Relaxed point defects in AgSnCuZnTe4 (I-4)

Each is one defect in a periodic cell, named by the atoms that it adds and removes. Nearby atoms may have rearranged, and its site needn't be the most stable one. Unless it was free, the lattice is the bulk crystal's, which may come from another functional.

Te in place of one Zn atom (Ag6Cu6Sn6Te25Zn5, charge +1, atomic moments summing to 0.7 μB), loosely relaxed in r2SCAN:
48
Lattice="3.134 -9.4021 -6.1906 3.134 9.4021 -6.1906 9.4021 -3.134 6.1906" pbc="T T T"
Ag 6.287 0.004 -12.35
Zn 9.38 -0.019 -9.276
Cu 6.067 -3.051 -9.167
Cu 6.206 3.113 -9.229
Te 7.801 -1.676 -7.902
Te 4.669 -4.675 -7.799
Te 4.724 1.558 -7.813
Sn 6.216 -6.342 -6.157
Sn 6.294 -0.097 -6.192
Sn 12.533 0 -6.168
Ag 9.305 -3.179 -6.14
Ag 3.104 -3.121 -6.109
Te 8.292 1.153 -4.671
Te 4.33 5.015 -4.64
Te 7.817 -4.767 -4.481
Te 14.105 -4.707 -4.53
Te 10.983 -1.676 -4.531
Te 4.652 -1.525 -4.457
Te 4.603 -7.824 -4.421
Te 6.674 3.463 -3.722
Cu 9.387 -6.252 -3.09
Zn 6.231 -3.172 -3.079
Cu 3.142 0.086 -3.087
Zn 12.546 -3.195 -3.036
Cu 9.551 -0.258 -2.973
Te 10.998 -10.966 -1.653
Te 7.884 -7.818 -1.717
Te 4.616 -4.761 -1.653
Te 10.929 -4.776 -1.657
Te 1.568 -1.436 -1.747
Te 4.651 1.518 -1.656
Te 10.929 1.526 -1.737
Te 7.82 -1.571 -1.643
Te 8.006 4.931 -1.605
Sn 3.086 -3.034 -0.052
Ag 6.309 -6.253 -0.049
Sn 9.41 -3.143 0.017
Ag 6.231 0.006 0.012
Ag 12.487 -0.008 -0.043
Sn 9.4 3.058 0.031
Te 10.987 -7.873 1.736
Te 7.78 -4.663 1.685
Te 4.727 -1.591 1.706
Te 10.998 -1.56 1.685
Te 7.741 1.591 1.709
Zn 9.404 -6.229 3.081
Cu 6.375 -3.032 3.091
Zn 9.406 0.035 3.086

Ag in place of one Te atom (Ag7Cu6Sn6Te23Zn6, charge +1), relaxed in r2SCAN:
48
Lattice="3.134 -9.4021 -6.1906 3.134 9.4021 -6.1906 9.4021 -3.134 6.1906" pbc="T T T"
Cu 6.295 -3.174 -9.26
Zn 9.509 -0.087 -9.226
Cu 6.024 3.375 -9.095
Te 7.799 -1.571 -7.914
Te 4.763 1.553 -7.939
Te 4.787 -4.717 -7.84
Ag 3.19 -3.109 -6.279
Ag 9.399 -3.15 -6.221
Ag 3.174 3.114 -6.214
Ag 9.421 3.115 -6.178
Sn 6.283 6.229 -6.181
Sn 6.303 0.024 -6.145
Sn 6.004 -6.538 -6.005
Te 7.784 -4.781 -4.632
Te 14.21 -4.725 -4.464
Te 4.663 -1.536 -4.525
Te 10.91 -1.536 -4.527
Te 7.881 1.579 -4.459
Te 4.67 4.699 -4.494
Ag 4.423 -7.904 -4.179
Cu 9.372 -6.217 -3.206
Zn 6.321 -3.138 -3.175
Zn 12.5 -3.167 -3.144
Cu 3.178 0.012 -3.102
Cu 9.415 0.016 -3.097
Zn 6.238 3.123 -3.012
Te 10.987 -10.956 -1.713
Te 7.871 -7.753 -1.747
Te 10.928 -4.763 -1.739
Te 4.728 -4.747 -1.72
Te 1.647 -1.506 -1.673
Te 7.875 -1.528 -1.72
Te 10.988 1.53 -1.709
Te 7.9 4.762 -1.701
Te 4.62 1.535 -1.616
Ag 12.456 6.208 -0.075
Sn 9.386 -9.404 -0.022
Sn 9.436 -3.117 -0.033
Ag 6.318 0.033 -0.043
Sn 9.458 3.153 -0.023
Te 11.016 -7.792 1.608
Te 4.782 -1.578 1.641
Te 7.808 -4.644 1.656
Te 11.05 -1.595 1.671
Te 7.831 1.63 1.656
Zn 9.408 -6.214 3.096
Cu 6.305 -3.107 3.088
Zn 9.468 0.063 3.054

Ag in place of one Te atom (Ag7Cu6Sn6Te23Zn6, charge -1), relaxed in r2SCAN:
48
Lattice="3.134 -9.4021 -6.1906 3.134 9.4021 -6.1906 9.4021 -3.134 6.1906" pbc="T T T"
Cu 6.263 -3.149 -9.257
Zn 9.416 -0.158 -9.185
Cu 6.025 3.29 -8.966
Te 4.737 -4.652 -7.878
Te 7.77 -1.636 -7.859
Te 4.677 1.53 -7.827
Ag 3.156 -3.108 -6.212
Ag 9.513 -3.093 -6.224
Ag 3.164 3.2 -6.17
Sn 5.957 -6.577 -6.133
Sn 6.302 0.009 -6.125
Ag 9.498 3.103 -6.028
Te 7.839 -4.762 -4.79
Te 14.154 -4.719 -4.454
Te 4.693 -1.57 -4.489
Te 10.987 -1.507 -4.502
Te 4.69 4.779 -4.491
Te 7.896 1.554 -4.431
Ag 5.271 -7.182 -3.543
Cu 9.279 -6.229 -3.229
Zn 6.384 -3.243 -3.234
Zn 12.463 -3.18 -3.094
Cu 3.208 0.039 -3.125
Cu 9.431 -0.022 -3.06
Zn 6.253 3.171 -3.059
Te 7.692 -7.735 -1.811
Te 4.86 -4.918 -1.759
Te 11.007 -10.924 -1.704
Te 10.877 -4.815 -1.723
Te 7.851 -1.575 -1.713
Te 4.7 1.566 -1.697
Te 10.976 1.561 -1.698
Te 7.936 4.785 -1.735
Te 1.672 -1.432 -1.633
Ag 12.259 6.048 -0.225
Sn 9.435 -9.245 -0.014
Sn 3.243 -3.177 -0.046
Sn 9.447 -3.119 -0.021
Ag 6.302 0.025 -0.048
Sn 9.41 3.152 -0.003
Te 7.856 -4.619 1.721
Te 11.055 -1.568 1.673
Te 4.761 -1.524 1.679
Te 7.784 1.619 1.67
Te 11.105 -7.775 1.775
Cu 6.318 -3.038 3.078
Zn 9.465 0.071 3.065
Zn 9.486 -6.183 3.151

Ag in place of one Te atom (Ag7Cu6Sn6Te23Zn6, charge -3), relaxed in r2SCAN:
48
Lattice="3.134 -9.4021 -6.1906 3.134 9.4021 -6.1906 9.4021 -3.134 6.1906" pbc="T T T"
Zn 8.92 -0.254 -9.682
Cu 6.211 -3.02 -9.375
Cu 5.864 3.352 -9.01
Te 4.721 -4.602 -8.009
Te 7.779 -1.74 -7.78
Te 4.643 1.528 -7.793
Sn 5.961 -6.424 -6.154
Ag 3.159 -3.16 -6.231
Ag 9.619 -3.103 -6.2
Sn 6.3 -0.044 -6.144
Ag 9.528 3.017 -6.081
Ag 3.153 3.25 -6.139
Ag 4.038 -9.039 -5.454
Te 7.968 -4.78 -4.779
Te 14.287 -4.515 -4.651
Te 4.665 -1.598 -4.467
Te 11.018 -1.465 -4.496
Te 4.714 4.85 -4.524
Te 7.859 1.551 -4.443
Ag 4.997 -7.266 -3.644
Zn 6.416 -3.299 -3.282
Zn 12.533 -3.204 -3.165
Cu 9.247 -6.343 -3.147
Cu 3.143 0.001 -3.095
Cu 9.413 -0.009 -3.062
Zn 6.212 3.2 -3.083
Te 7.573 -7.887 -1.899
Te 4.926 -5.09 -1.94
Te 10.896 -4.824 -1.767
Te 7.826 -1.582 -1.718
Te 4.668 1.575 -1.697
Te 10.954 1.579 -1.687
Te 7.984 4.729 -1.729
Te 1.464 -1.258 -1.558
Te 11.284 -11.132 -1.416
Sn 9.426 -9.319 -0.181
Sn 3.274 -3.129 -0.218
Sn 9.454 -3.132 -0.058
Ag 6.169 -0.07 -0.015
Sn 9.427 3.143 0.107
Te 11.034 -1.566 1.645
Te 10.938 -7.717 1.723
Te 7.78 -4.58 1.651
Te 7.733 1.507 1.702
Te 4.736 -1.619 1.798
Zn 9.373 -0.029 3.149
Zn 9.386 -6.073 3.176
Cu 6.449 -3.009 3.245

Ag in place of one Te atom (Ag7Cu6Sn6Te23Zn6, charge -2, atomic moments summing to 0.7 μB), relaxed in r2SCAN:
48
Lattice="3.134 -9.4021 -6.1906 3.134 9.4021 -6.1906 9.4021 -3.134 6.1906" pbc="T T T"
Zn 9.037 -0.23 -9.664
Cu 6.219 -3.113 -9.284
Cu 5.891 3.357 -9.036
Te 4.687 -4.657 -7.934
Te 7.769 -1.683 -7.822
Te 4.656 1.538 -7.826
Sn 5.989 -6.487 -6.164
Ag 9.577 -3.08 -6.217
Ag 3.166 3.239 -6.15
Sn 6.277 -0.019 -6.139
Ag 9.521 3.021 -6.077
Ag 4.024 -8.985 -5.48
Te 7.898 -4.767 -4.805
Te 14.295 -4.593 -4.56
Te 4.637 -1.587 -4.484
Te 11.012 -1.466 -4.514
Te 4.716 4.819 -4.502
Te 7.867 1.548 -4.442
Ag 5.048 -7.241 -3.627
Zn 6.366 -3.274 -3.284
Cu 9.243 -6.301 -3.197
Zn 12.516 -3.196 -3.167
Cu 3.118 -0.007 -3.089
Cu 9.416 -0.013 -3.064
Zn 6.235 3.189 -3.066
Te 7.559 -7.83 -1.938
Te 4.902 -5.048 -1.896
Te 10.884 -4.817 -1.782
Te 7.824 -1.583 -1.734
Te 4.672 1.545 -1.699
Te 10.958 1.572 -1.686
Te 7.977 4.74 -1.707
Te 1.47 -1.269 -1.533
Te 11.294 -11.166 -1.415
Sn 9.423 -9.324 -0.204
Sn 3.244 -3.147 -0.197
Sn 9.451 -3.125 -0.064
Ag 12.511 -6.277 -0.032
Ag 6.221 -0.04 -0.008
Sn 9.457 3.15 0.082
Te 7.784 -4.589 1.646
Te 11.043 -1.571 1.633
Te 10.915 -7.72 1.725
Te 7.772 1.554 1.704
Te 4.768 -1.627 1.758
Zn 9.382 -0.069 3.136
Zn 9.38 -6.075 3.177
Cu 6.455 -3.033 3.241

Ag in place of one Zn atom (Ag7Cu6Sn6Te24Zn5, charge -1), relaxed in r2SCAN:
48
Lattice="3.134 -9.4021 -6.1906 3.134 9.4021 -6.1906 9.4021 -3.134 6.1906" pbc="T T T"
Cu 6.255 -3.117 -9.306
Zn 9.397 -0.019 -9.279
Cu 6.239 3.14 -9.259
Te 4.747 -4.659 -7.874
Te 7.817 -1.646 -7.885
Te 4.726 1.59 -7.847
Ag 3.145 -9.392 -6.179
Sn 6.259 -6.323 -6.188
Ag 3.151 -3.134 -6.184
Ag 9.417 -3.122 -6.154
Sn 6.326 -0.006 -6.186
Sn 6.217 6.266 -6.185
Te 4.586 4.773 -4.554
Te 4.636 -7.803 -4.461
Te 7.855 -4.734 -4.513
Te 14.156 -4.707 -4.486
Te 4.663 -1.521 -4.506
Te 10.964 -1.547 -4.484
Te 7.948 1.487 -4.548
Cu 9.405 -6.262 -3.124
Zn 6.253 -3.14 -3.101
Zn 12.555 -3.145 -3.084
Cu 3.091 -0.014 -3.1
Cu 9.402 -0.04 -3.118
Ag 6.279 3.136 -3.078
Zn 12.514 3.117 -3.093
Te 10.982 -10.979 -1.697
Te 7.885 -7.805 -1.711
Te 10.943 -4.753 -1.693
Te 4.659 -4.736 -1.678
Te 1.555 -1.53 -1.705
Te 7.853 -1.533 -1.693
Te 4.606 1.448 -1.651
Te 10.902 1.522 -1.709
Te 7.927 4.823 -1.634
Sn 9.414 -9.405 -0.002
Ag 6.286 -6.283 -0.024
Sn 9.398 -3.138 -0.002
Ag 6.246 -0.021 0.019
Ag 12.508 0.019 -0.021
Sn 9.415 3.184 -0.007
Te 11.012 -7.854 1.69
Te 7.779 -4.672 1.684
Te 4.728 -1.614 1.698
Te 11.009 -1.584 1.676
Te 7.802 1.607 1.656
Cu 6.304 -3.104 3.113
Zn 9.42 0.038 3.073

Ag in place of one Sn atom (Ag7Cu6Sn5Te24Zn6, charge -3), loosely relaxed in r2SCAN:
48
Lattice="3.134 -9.4021 -6.1906 3.134 9.4021 -6.1906 9.4021 -3.134 6.1906" pbc="T T T"
Ag 6.239 0.006 -12.312
Cu 6.339 -3.144 -9.308
Cu 6.175 3.157 -9.308
Zn 9.364 -0.126 -9.249
Te 4.749 -4.649 -7.889
Te 7.773 -1.593 -7.892
Te 4.756 1.582 -7.894
Sn 6.273 -6.297 -6.193
Ag 3.179 -3.066 -6.193
Ag 9.321 -3.105 -6.232
Ag 6.256 -0.015 -6.191
Sn 12.496 0.005 -6.176
Ag 3.216 3.062 -6.214
Sn 6.283 6.217 -6.187
Ag 9.368 3.068 -6.128
Te 4.658 -7.786 -4.46
Te 7.841 -4.712 -4.497
Te 4.661 -1.515 -4.501
Te 10.856 -1.523 -4.53
Te 7.859 1.475 -4.507
Te 4.7 4.675 -4.503
Te 14.122 -4.723 -4.429
Zn 6.405 3.079 -3.158
Cu 9.384 -6.25 -3.099
Zn 6.142 -3.098 -3.137
Zn 12.542 -2.981 -3.064
Cu 3.125 -0.068 -3.078
Cu 9.406 0.059 -3.077
Zn 12.531 3.114 -3.078
Te 10.948 -10.998 -1.68
Te 7.845 -7.812 -1.714
Te 4.67 -4.801 -1.685
Te 10.945 -4.709 -1.717
Te 7.88 -1.547 -1.725
Te 4.671 1.528 -1.738
Te 7.856 4.766 -1.663
Te 1.56 -1.542 -1.624
Te 10.974 1.508 -1.63
Ag 6.299 0.014 -0.055
Sn 9.4 -3.132 0.003
Sn 9.438 3.175 -0.006
Te 10.999 -7.802 1.623
Te 4.784 -1.593 1.636
Te 7.792 -4.696 1.689
Te 11.023 -1.602 1.704
Te 7.799 1.614 1.669
Cu 6.276 -3.132 3.095
Zn 9.424 0.01 3.087

Ag in place of one Sn atom (Ag7Cu6Sn5Te24Zn6, charge -1), loosely relaxed in r2SCAN:
48
Lattice="3.134 -9.4021 -6.1906 3.134 9.4021 -6.1906 9.4021 -3.134 6.1906" pbc="T T T"
Cu 6.326 -3.154 -9.32
Zn 9.355 -0.073 -9.264
Cu 6.184 3.151 -9.314
Te 4.746 -4.645 -7.887
Te 7.723 -1.569 -7.92
Te 4.802 1.571 -7.91
Ag 9.305 -3.081 -6.255
Sn 6.292 -6.275 -6.199
Ag 3.173 -3.08 -6.194
Ag 6.261 -0.009 -6.181
Sn 12.51 0.003 -6.18
Ag 3.208 3.068 -6.238
Ag 9.366 3.077 -6.156
Sn 6.284 6.239 -6.172
Ag 15.641 -3.13 -6.146
Te 4.652 -7.773 -4.497
Te 7.849 -4.683 -4.496
Te 14.133 -4.735 -4.467
Te 4.663 -1.52 -4.523
Te 10.864 -1.531 -4.521
Te 7.868 1.506 -4.509
Te 4.699 4.663 -4.498
Cu 9.379 -6.242 -3.106
Zn 6.137 -3.097 -3.102
Zn 12.554 -3.043 -3.059
Cu 3.135 -0.073 -3.076
Cu 9.398 0.041 -3.085
Zn 6.399 3.087 -3.094
Zn 12.548 3.12 -3.06
Te 10.948 -11.005 -1.687
Te 7.849 -7.798 -1.708
Te 4.66 -4.792 -1.677
Te 10.94 -4.726 -1.704
Te 7.874 -1.548 -1.716
Te 4.674 1.524 -1.732
Te 10.964 1.496 -1.655
Te 1.574 -1.532 -1.629
Te 7.86 4.788 -1.645
Ag 6.278 -0.004 -0.05
Sn 9.398 -3.134 0.021
Sn 9.409 3.146 0.017
Te 11.008 -7.808 1.638
Te 7.791 -4.709 1.692
Te 4.777 -1.589 1.675
Te 11.053 -1.607 1.692
Te 7.78 1.594 1.683
Cu 6.279 -3.147 3.091
Zn 9.432 0.001 3.099

Ag in place of one Sn atom (Ag7Cu6Sn5Te24Zn6, charge -2, atomic moments summing to 0.7 μB), loosely relaxed in r2SCAN:
48
Lattice="3.134 -9.4021 -6.1906 3.134 9.4021 -6.1906 9.4021 -3.134 6.1906" pbc="T T T"
Ag 6.239 0.007 -12.319
Cu 6.34 -3.154 -9.31
Zn 9.361 -0.086 -9.259
Cu 6.179 3.158 -9.312
Te 4.744 -4.649 -7.887
Te 7.742 -1.57 -7.908
Te 4.782 1.568 -7.913
Sn 6.284 -6.288 -6.2
Ag 3.178 -3.071 -6.195
Ag 9.309 -3.089 -6.239
Ag 6.259 -0.004 -6.181
Sn 12.506 0.008 -6.183
Ag 3.218 3.058 -6.219
Sn 6.285 6.23 -6.186
Ag 9.372 3.074 -6.142
Te 4.656 -7.775 -4.48
Te 7.839 -4.696 -4.496
Te 4.66 -1.516 -4.513
Te 10.865 -1.526 -4.523
Te 7.868 1.497 -4.508
Te 4.706 4.669 -4.498
Te 14.131 -4.736 -4.448
Cu 9.379 -6.241 -3.105
Zn 6.134 -3.097 -3.122
Zn 12.542 -3.028 -3.068
Cu 3.126 -0.074 -3.077
Cu 9.402 0.049 -3.081
Zn 6.403 3.08 -3.118
Zn 12.54 3.117 -3.075
Te 10.95 -11.004 -1.683
Te 7.848 -7.799 -1.709
Te 4.666 -4.797 -1.678
Te 10.94 -4.721 -1.707
Te 7.873 -1.549 -1.724
Te 4.671 1.52 -1.735
Te 1.562 -1.537 -1.626
Te 10.977 1.495 -1.645
Te 7.857 4.78 -1.649
Ag 6.29 0.003 -0.051
Sn 9.394 -3.132 0.008
Sn 9.426 3.156 0.008
Te 11.005 -7.805 1.629
Te 7.793 -4.702 1.689
Te 4.775 -1.589 1.66
Te 11.035 -1.608 1.699
Te 7.786 1.604 1.678
Cu 6.278 -3.139 3.092
Zn 9.426 0.005 3.089

Cu in place of one Te atom (Ag6Cu7Sn6Te23Zn6, charge +1), relaxed in r2SCAN:
48
Lattice="3.134 -9.4021 -6.1906 3.134 9.4021 -6.1906 9.4021 -3.134 6.1906" pbc="T T T"
Cu 6.291 -3.162 -9.247
Cu 6.122 3.257 -9.204
Te 7.809 -1.576 -7.903
Te 4.77 1.565 -7.938
Te 4.77 -4.718 -7.845
Ag 9.396 -3.166 -6.212
Sn 6.294 0.015 -6.152
Ag 3.173 3.115 -6.212
Ag 9.422 3.109 -6.186
Sn 6.295 6.217 -6.184
Ag 3.19 -9.322 -6.132
Sn 5.98 -6.543 -6.004
Te 7.769 -4.798 -4.627
Te 14.234 -4.708 -4.475
Te 4.655 -1.544 -4.524
Te 10.913 -1.545 -4.522
Te 7.872 1.577 -4.462
Te 4.666 4.701 -4.488
Cu 4.513 -7.802 -4.258
Cu 9.366 -6.225 -3.198
Zn 6.318 -3.142 -3.169
Zn 6.236 -9.394 -3.135
Zn 12.524 -3.167 -3.134
Cu 3.17 -0.003 -3.094
Cu 9.409 0.012 -3.104
Zn 6.23 3.118 -3.011
Te 7.849 -7.771 -1.771
Te 11.005 -10.979 -1.679
Te 4.727 -4.77 -1.745
Te 10.929 -4.763 -1.743
Te 7.868 -1.526 -1.716
Te 10.986 1.523 -1.712
Te 7.897 4.753 -1.697
Te 1.633 -1.493 -1.638
Te 4.606 1.525 -1.605
Ag 12.571 -6.254 -0.081
Sn 9.371 -9.405 -0.035
Sn 9.431 -3.12 -0.033
Ag 6.302 0.013 -0.026
Sn 9.471 3.156 -0.021
Te 11.022 -7.824 1.615
Te 7.804 -4.648 1.662
Te 4.743 -1.563 1.67
Te 11.049 -1.6 1.673
Te 7.832 1.631 1.652
Zn 9.416 -6.214 3.112
Cu 6.3 -3.099 3.1
Zn 9.449 0.047 3.056

Cu in place of one Te atom (Ag6Cu7Sn6Te23Zn6, charge -1), relaxed in r2SCAN:
48
Lattice="3.134 -9.4021 -6.1906 3.134 9.4021 -6.1906 9.4021 -3.134 6.1906" pbc="T T T"
Zn 8.991 0.012 -9.544
Cu 6.213 -2.993 -9.378
Cu 6.731 0.879 -9.311
Cu 5.98 3.299 -9.089
Te 4.77 -4.648 -8.02
Te 7.8 -1.728 -7.768
Te 4.688 1.483 -7.824
Ag 3.188 -3.205 -6.29
Sn 12.478 -0.027 -6.265
Sn 5.848 -6.623 -6.206
Ag 9.404 -3.32 -6.111
Sn 6.307 -0.093 -6.088
Ag 4.288 -8.96 -5.509
Te 14.335 -4.489 -4.713
Te 7.701 -4.957 -4.647
Te 4.621 -1.627 -4.498
Te 10.913 -1.591 -4.516
Te 7.914 1.549 -4.504
Te 4.678 4.788 -4.488
Cu 9.312 -6.327 -3.167
Zn 12.529 -3.274 -3.215
Zn 6.33 -3.246 -3.219
Cu 3.181 -0.012 -3.106
Cu 9.402 -0.036 -3.097
Zn 6.284 3.14 -3.089
Te 7.764 -7.903 -1.827
Te 10.913 -4.842 -1.773
Te 4.687 -4.782 -1.718
Te 7.831 -1.585 -1.727
Te 10.967 1.539 -1.734
Te 4.69 1.57 -1.738
Te 7.93 4.751 -1.721
Te 11.091 -11.016 -1.568
Te 1.62 -1.388 -1.55
Sn 9.454 -3.153 -0.068
Ag 6.2 -0.042 -0.055
Ag 6.349 -6.32 -0.044
Sn 3.188 -3.128 0
Sn 9.472 3.171 0.029
Ag 12.488 0.101 0.073
Te 10.966 -7.818 1.638
Te 7.763 1.575 1.605
Te 7.786 -4.616 1.657
Te 11.014 -1.611 1.676
Te 4.684 -1.527 1.751
Zn 9.41 -6.148 3.139
Zn 9.358 0.063 3.084
Cu 6.347 -3.018 3.154

Cu in place of one Te atom (Ag6Cu7Sn6Te23Zn6, charge -3), relaxed in r2SCAN:
48
Lattice="3.134 -9.4021 -6.1906 3.134 9.4021 -6.1906 9.4021 -3.134 6.1906" pbc="T T T"
Zn 8.895 -0.103 -9.68
Cu 6.194 -3.022 -9.382
Cu 5.881 3.193 -9.161
Te 4.725 -4.613 -7.987
Te 7.764 -1.693 -7.833
Te 4.595 1.514 -7.804
Ag 9.599 -3.081 -6.29
Sn 6.257 -0.058 -6.166
Sn 5.965 -6.409 -6.086
Ag 9.482 3.026 -6.123
Ag 3.107 3.222 -6.123
Ag 4.02 -8.987 -5.462
Te 8.042 -4.786 -4.811
Te 14.243 -4.54 -4.664
Te 4.653 -1.617 -4.462
Te 10.965 -1.482 -4.517
Te 7.813 1.553 -4.473
Te 4.679 4.839 -4.538
Cu 4.984 -7.263 -3.824
Zn 6.412 -3.361 -3.353
Cu 9.29 -6.347 -3.155
Zn 12.503 -3.215 -3.179
Cu 3.12 -0.036 -3.063
Cu 9.353 -0.016 -3.081
Zn 6.152 3.18 -3.096
Te 4.99 -5.322 -2.191
Te 7.625 -7.895 -1.896
Te 10.893 -4.829 -1.758
Te 7.969 4.709 -1.77
Te 7.777 -1.619 -1.744
Te 10.926 1.549 -1.7
Te 4.626 1.563 -1.675
Te 1.493 -1.35 -1.514
Te 11.21 -11.093 -1.419
Sn 9.372 -9.327 -0.154
Sn 3.348 -3.249 -0.245
Sn 9.425 -3.136 -0.06
Ag 12.55 -6.306 -0.036
Ag 6.138 -0.094 -0.004
Sn 9.409 3.133 0.064
Te 7.741 -4.589 1.646
Te 10.915 -7.76 1.699
Te 11.01 -1.606 1.671
Te 7.746 1.497 1.676
Te 4.652 -1.598 1.796
Zn 9.367 -6.09 3.178
Cu 6.394 -2.979 3.212
Zn 9.375 -0.018 3.157

Cu in place of one Te atom (Ag6Cu7Sn6Te23Zn6, charge -2, atomic moments summing to 0.7 μB), relaxed in r2SCAN:
48
Lattice="3.134 -9.4021 -6.1906 3.134 9.4021 -6.1906 9.4021 -3.134 6.1906" pbc="T T T"
Zn 8.994 -0.1 -9.73
Cu 6.202 -3.112 -9.288
Cu 5.91 3.197 -9.208
Te 4.701 -4.68 -7.904
Te 7.761 -1.632 -7.884
Te 4.615 1.535 -7.84
Ag 9.569 -3.048 -6.311
Sn 6.239 -0.038 -6.162
Sn 6.013 -6.461 -6.08
Ag 9.47 3.026 -6.108
Ag 3.115 3.207 -6.132
Ag 3.993 -8.93 -5.484
Te 7.99 -4.752 -4.835
Te 14.26 -4.616 -4.579
Te 4.631 -1.609 -4.47
Te 10.965 -1.475 -4.533
Te 7.814 1.549 -4.464
Te 4.675 4.802 -4.506
Cu 5.02 -7.239 -3.798
Zn 6.387 -3.321 -3.332
Cu 9.282 -6.314 -3.213
Zn 12.5 -3.205 -3.183
Cu 3.092 -0.051 -3.051
Cu 9.358 -0.016 -3.085
Zn 6.17 3.171 -3.066
Te 4.977 -5.28 -2.154
Te 7.595 -7.83 -1.946
Te 10.882 -4.82 -1.779
Te 7.786 -1.607 -1.743
Te 4.622 1.53 -1.665
Te 10.931 1.541 -1.699
Te 7.965 4.719 -1.746
Te 1.473 -1.352 -1.491
Te 11.22 -11.118 -1.406
Sn 9.363 -9.323 -0.187
Sn 3.292 -3.273 -0.235
Sn 9.419 -3.139 -0.066
Ag 12.51 -6.288 -0.038
Ag 6.181 -0.078 0.001
Sn 9.435 3.135 0.05
Te 7.745 -4.595 1.644
Te 10.894 -7.75 1.692
Te 11.017 -1.617 1.66
Te 7.779 1.528 1.678
Te 4.68 -1.629 1.752
Zn 9.384 -0.064 3.142
Zn 9.359 -6.088 3.182
Cu 6.411 -2.998 3.218

Cu in place of one Sn atom (Ag6Cu7Sn5Te24Zn6, charge -3), relaxed in r2SCAN:
48
Lattice="3.134 -9.4021 -6.1906 3.134 9.4021 -6.1906 9.4021 -3.134 6.1906" pbc="T T T"
Ag 6.262 -0.007 -12.329
Cu 6.356 -3.101 -9.238
Zn 9.314 -0.137 -9.198
Cu 6.176 3.115 -9.238
Te 4.742 -4.649 -7.877
Te 4.849 1.504 -7.753
Te 7.689 -1.504 -7.75
Sn 6.276 -6.305 -6.189
Ag 3.182 -3.064 -6.15
Ag 9.34 -3.092 -6.245
Cu 6.269 -0.003 -6.2
Sn 12.51 0.009 -6.17
Ag 3.213 3.086 -6.243
Sn 6.279 6.228 -6.189
Ag 9.341 3.061 -6.128
Te 4.763 -1.414 -4.643
Te 7.764 1.398 -4.639
Te 7.85 -4.709 -4.498
Te 10.902 -1.544 -4.5
Te 4.678 4.707 -4.485
Te 4.652 -7.792 -4.45
Te 14.149 -4.722 -4.424
Zn 6.128 -3.057 -3.204
Cu 9.349 0.056 -3.151
Zn 6.395 3.039 -3.211
Cu 9.385 -6.248 -3.092
Cu 3.175 -0.078 -3.148
Zn 12.53 3.111 -3.082
Cu 9.392 6.262 -3.094
Zn 12.611 -2.988 -3.007
Te 10.946 -11.009 -1.681
Te 7.843 -7.814 -1.706
Te 4.68 -4.762 -1.703
Te 10.953 -4.714 -1.702
Te 1.591 -1.53 -1.669
Te 7.855 -1.541 -1.74
Te 4.672 1.519 -1.746
Te 10.934 1.5 -1.678
Te 7.837 4.731 -1.687
Sn 9.385 -3.128 -0.006
Ag 6.28 0.007 -0.036
Sn 9.442 3.177 -0.004
Te 11.02 -7.834 1.665
Te 7.779 -4.701 1.684
Te 4.748 -1.586 1.67
Te 11.023 -1.598 1.692
Te 7.8 1.612 1.677
Zn 9.427 0.006 3.091

Cu in place of one Sn atom (Ag6Cu7Sn5Te24Zn6, charge -2, atomic moments summing to 0.8 μB), relaxed in r2SCAN:
48
Lattice="3.134 -9.4021 -6.1906 3.134 9.4021 -6.1906 9.4021 -3.134 6.1906" pbc="T T T"
Ag 6.264 -0.006 -12.334
Cu 6.346 -3.108 -9.246
Zn 9.313 -0.095 -9.211
Cu 6.186 3.116 -9.245
Te 4.743 -4.651 -7.873
Te 7.66 -1.484 -7.773
Te 4.881 1.488 -7.779
Sn 6.285 -6.297 -6.196
Ag 3.178 -3.072 -6.156
Ag 9.329 -3.086 -6.248
Cu 6.266 -0.002 -6.178
Sn 12.521 0.008 -6.176
Ag 3.218 3.082 -6.243
Sn 6.276 6.242 -6.187
Ag 9.351 3.065 -6.142
Te 4.757 -1.431 -4.64
Te 7.775 1.42 -4.632
Te 4.653 -7.779 -4.47
Te 7.845 -4.698 -4.501
Te 10.903 -1.539 -4.503
Te 4.684 4.704 -4.485
Te 14.145 -4.729 -4.441
Zn 6.127 -3.064 -3.175
Zn 6.383 3.043 -3.177
Cu 9.382 -6.242 -3.1
Cu 3.174 -0.079 -3.147
Cu 9.351 0.049 -3.146
Zn 12.538 3.118 -3.083
Cu 9.393 6.261 -3.097
Zn 12.598 -3.019 -3.008
Te 10.95 -11.013 -1.684
Te 7.85 -7.804 -1.704
Te 4.676 -4.76 -1.69
Te 10.948 -4.725 -1.698
Te 1.593 -1.523 -1.671
Te 7.854 -1.541 -1.733
Te 4.669 1.511 -1.74
Te 10.944 1.492 -1.687
Te 7.84 4.742 -1.679
Sn 9.384 -3.13 -0.005
Ag 6.271 0 -0.032
Sn 9.43 3.157 0.008
Te 11.026 -7.838 1.671
Te 7.779 -4.7 1.683
Te 4.739 -1.579 1.689
Te 11.033 -1.607 1.68
Te 7.792 1.602 1.683
Zn 9.433 0.002 3.095
